Relaxed structures: Pnma GeS(001) on I-42d SiO2(110)

2 cells of GeS(001) on 3 of SiO2(110), with [010] along [001]; the film is strained by +1.3% and −1.5% in the plane and −0.5% along its normal. The learned potential PET-MAD placed the film on the substrate, for up to three pairs of terminations. DFT then relaxed up to 6 Å on each side of the interface, with the rest of the substrate held and the rest of the film rigid, and the same atoms of each slab alone.

The interface (40 Ge, 66 O, 40 S and 33 Si atoms), relaxed in r2SCAN+rVV10:
179
Lattice="-5.2997 5.0174 0 -4.4754 -10.0349 0 0 0 56" pbc="T T F"
O -3.749 -7.956 7.196
O -4.024 -2.938 7.196
O -4.299 2.079 7.196
Si -7.87 -2.54 8.052
Si -2.845 -2.54 8.052
Si -3.119 2.477 8.052
O -7.005 -6.091 8.331
O -7.28 -1.074 8.331
O -2.255 -1.074 8.331
O -7.041 -3.53 9.018
O -2.016 -3.53 9.018
O -2.291 1.488 9.018
Si -7.246 -5.047 9.541
Si -7.521 -0.03 9.541
Si -2.496 -0.03 9.541
O -8.75 -5.293 10.073
O -3.725 -5.293 10.073
O -4 -0.275 10.073
O -6.236 -5.298 10.769
O -6.51 -0.281 10.769
O -1.485 -0.281 10.769
Si -9.764 -5.018 11.295
Si -4.739 -5.018 11.295
Si -5.013 0 11.295
O -4.287 -8.507 11.783
O -4.562 -3.489 11.783
O -4.837 1.528 11.783
O -4.425 -6.001 12.534
O -4.7 -0.984 12.534
O -4.975 4.034 12.534
Si -4.613 -7.526 13.025
Si -4.888 -2.509 13.025
Si -5.162 2.509 13.025
O -6.125 -7.797 13.516
O -6.4 -2.779 13.516
O -1.375 -2.779 13.516
O -3.613 -7.797 14.261
O -3.888 -2.779 14.261
O -4.162 2.238 14.261
Si -7.4 -2.509 14.752
Si -2.375 -2.509 14.752
Si -2.65 2.509 14.752
O -6.938 -6.001 15.243
O -7.213 -0.984 15.243
O -2.188 -0.984 15.243
O -7.075 -3.492 15.989
O -2.05 -3.492 15.989
O -2.325 1.525 15.989
Si -7.263 -5.017 16.48
Si -2.238 -5.017 16.48
Si -2.513 0 16.48
O -8.775 -5.288 16.97
O -3.75 -5.288 16.97
O -4.025 -0.271 16.97
O -6.263 -5.288 17.716
O -6.537 -0.271 17.716
O -1.512 -0.271 17.716
Si -4.75 -5.017 18.207
Si -5.025 0 18.207
Si 0 0 18.207
O -4.288 -8.51 18.698
O -4.563 -3.492 18.698
O -4.837 1.525 18.698
O -4.425 -6.001 19.443
O -4.7 -0.984 19.443
O -4.975 4.034 19.443
Si -4.613 -7.526 19.934
Si -4.888 -2.509 19.934
Si -5.162 2.509 19.934
O -6.153 -7.639 20.393
O -6.399 -2.85 20.385
O -1.364 -2.814 20.465
O -3.606 -7.854 21.17
O -3.892 -2.729 21.177
O -4.169 2.203 21.16
Si -7.16 -7.449 21.64
Si -7.37 -2.583 21.646
Si -2.377 -2.566 21.701
O -7.171 -1.036 22.064
O -7.195 -5.968 22.261
O -2.071 -1.076 22.256
O -2.195 1.552 22.761
O -2.214 -3.621 22.913
O -6.933 -3.501 22.908
Si -2.428 0.072 23.322
Si -7.548 -0.158 23.364
Si -7.211 -4.972 23.541
O -3.964 -0.129 23.761
O -3.672 -5.68 23.91
O -8.657 -4.847 24.253
O -6.441 -0.343 24.534
O -6.141 -5.508 24.625
O -1.455 0.003 24.606
Si -5.024 0.39 24.863
O -5.191 1.993 24.955
Si -4.699 -6.101 25.102
Si -4.57 -9.357 25.192
O -4.703 -7.746 25.222
Ge -1.31 -2.347 25.963
O -4.266 -5.459 26.506
S -5.181 4.6 27.026
Ge -4.556 -0.097 27.107
Ge -3.05 -6.049 27.8
S -6.483 0.867 27.803
S -3.922 -2.024 27.9
S -3.03 1.417 27.939
Ge -5.77 -3.568 28.337
Ge -1.44 -0.086 28.955
S -4.089 -4.802 29.641
S -4.691 -8.273 29.785
S -7.492 -5.85 29.873
Ge -4.369 2.087 29.899
S -6.662 -2.282 30.111
Ge -2.416 -3.121 30.43
Ge -5.082 -0.692 30.565
Ge -5.79 -6.706 31.337
Ge -8.524 -4.317 31.457
S -3.018 1.567 32.03
S -3.859 -2.076 32.117
S -6.585 0.47 32.087
S -5.721 4.011 32.149
Ge -2.865 -6.271 32.656
Ge -5.515 -3.763 32.656
Ge -1.949 0.001 33.704
Ge -4.599 2.51 33.704
S -3.986 -4.792 34.242
S -6.635 -2.283 34.242
S -4.809 -8.316 34.313
S -7.459 -5.807 34.313
Ge -2.367 -3.08 34.853
Ge -5.017 -0.571 34.853
Ge -5.932 -6.845 35.895
Ge -8.582 -4.336 35.895
S -3.899 -2.046 36.435
S -6.548 0.463 36.435
S -3.07 1.473 36.506
S -5.72 3.982 36.506
Ge -2.865 -6.271 37.044
Ge -5.515 -3.763 37.044
Ge -1.949 0.001 38.092
Ge -4.599 2.51 38.092
S -3.986 -4.792 38.63
S -6.635 -2.283 38.63
S -4.809 -8.316 38.701
S -7.459 -5.807 38.701
Ge -2.367 -3.08 39.241
Ge -5.017 -0.571 39.241
Ge -5.932 -6.845 40.283
Ge -8.582 -4.336 40.283
S -3.899 -2.046 40.823
S -6.548 0.463 40.823
S -3.07 1.473 40.894
S -5.72 3.982 40.894
Ge -2.865 -6.271 41.432
Ge -5.515 -3.763 41.432
Ge -1.949 0.001 42.48
Ge -4.599 2.51 42.48
S -3.986 -4.792 43.018
S -6.635 -2.283 43.018
S -4.814 -8.329 43.141
S -7.464 -5.82 43.141
Ge -2.375 -3.096 43.724
Ge -5.025 -0.588 43.724
Ge -5.897 -6.816 44.715
Ge -8.547 -4.307 44.715
S -3.913 -2.067 45.303
S -6.563 0.441 45.303
S -3.049 1.505 45.437
S -5.699 4.013 45.437
Ge -2.883 -6.284 45.907
Ge -5.533 -3.775 45.907
Ge -1.942 0.021 47
Ge -4.592 2.53 47
S -4.745 -8.253 47.523
S -7.394 -5.745 47.523
S -3.975 -4.779 47.488
S -6.625 -2.27 47.488
Ge -5.383 -6.275 48.776
Ge -8.033 -3.766 48.776

The strained slab of Pnma GeS(001) alone (40 Ge and 40 S atoms), relaxed in r2SCAN+rVV10:
80
Lattice="-5.2997 5.0174 0 -4.4754 -10.0349 0 0 0 35.84" pbc="T T F"
Ge -1.789 -2.51 6.77
Ge -4.438 -0.001 6.77
S -3.777 -1.957 8.05
S -6.426 0.552 8.05
S -3.02 1.501 8.015
S -5.67 4.009 8.015
Ge -2.806 -6.236 8.518
Ge -5.456 -3.727 8.517
Ge -1.93 -0.002 9.61
Ge -4.58 2.507 9.61
S -3.941 -4.781 10.089
S -6.59 -2.272 10.089
S -4.786 -8.325 10.186
S -7.436 -5.816 10.186
Ge -2.3 -3.045 10.783
Ge -4.949 -0.536 10.784
Ge -5.904 -6.852 11.775
Ge -8.554 -4.343 11.775
S -3.87 -2.05 12.351
S -6.52 0.459 12.351
S -3.037 1.482 12.467
S -5.686 3.991 12.467
Ge -2.831 -6.263 13.008
Ge -5.481 -3.755 13.008
Ge -1.915 0.009 14.056
Ge -4.565 2.518 14.056
S -3.951 -4.784 14.594
S -6.601 -2.275 14.594
S -4.775 -8.308 14.665
S -7.425 -5.799 14.665
Ge -2.333 -3.072 15.205
Ge -4.983 -0.563 15.205
Ge -5.898 -6.837 16.246
Ge -8.548 -4.328 16.246
S -3.864 -2.038 16.787
S -6.514 0.471 16.787
S -3.036 1.481 16.858
S -5.686 3.99 16.858
Ge -2.831 -6.263 17.396
Ge -5.481 -3.755 17.396
Ge -1.915 0.009 18.444
Ge -4.565 2.518 18.444
S -3.951 -4.784 18.982
S -6.601 -2.275 18.982
S -4.775 -8.308 19.053
S -7.425 -5.799 19.053
Ge -2.333 -3.072 19.593
Ge -4.983 -0.563 19.593
Ge -5.898 -6.837 20.634
Ge -8.548 -4.328 20.634
S -3.864 -2.038 21.175
S -6.514 0.471 21.175
S -3.036 1.481 21.246
S -5.686 3.99 21.246
Ge -2.831 -6.263 21.784
Ge -5.481 -3.755 21.784
Ge -1.915 0.009 22.832
Ge -4.565 2.518 22.832
S -3.951 -4.784 23.37
S -6.601 -2.275 23.37
S -4.78 -8.321 23.493
S -7.43 -5.812 23.493
Ge -2.341 -3.088 24.076
Ge -4.991 -0.58 24.076
Ge -5.863 -6.808 25.067
Ge -8.513 -4.299 25.067
S -3.879 -2.059 25.655
S -6.529 0.449 25.655
S -3.015 1.513 25.789
S -5.665 4.021 25.789
Ge -2.849 -6.276 26.258
Ge -5.499 -3.767 26.258
Ge -1.908 0.029 27.352
Ge -4.558 2.538 27.352
S -3.941 -4.771 27.84
S -6.591 -2.262 27.84
S -4.71 -8.245 27.875
S -7.36 -5.737 27.875
Ge -5.349 -6.267 29.128
Ge -7.999 -3.758 29.128
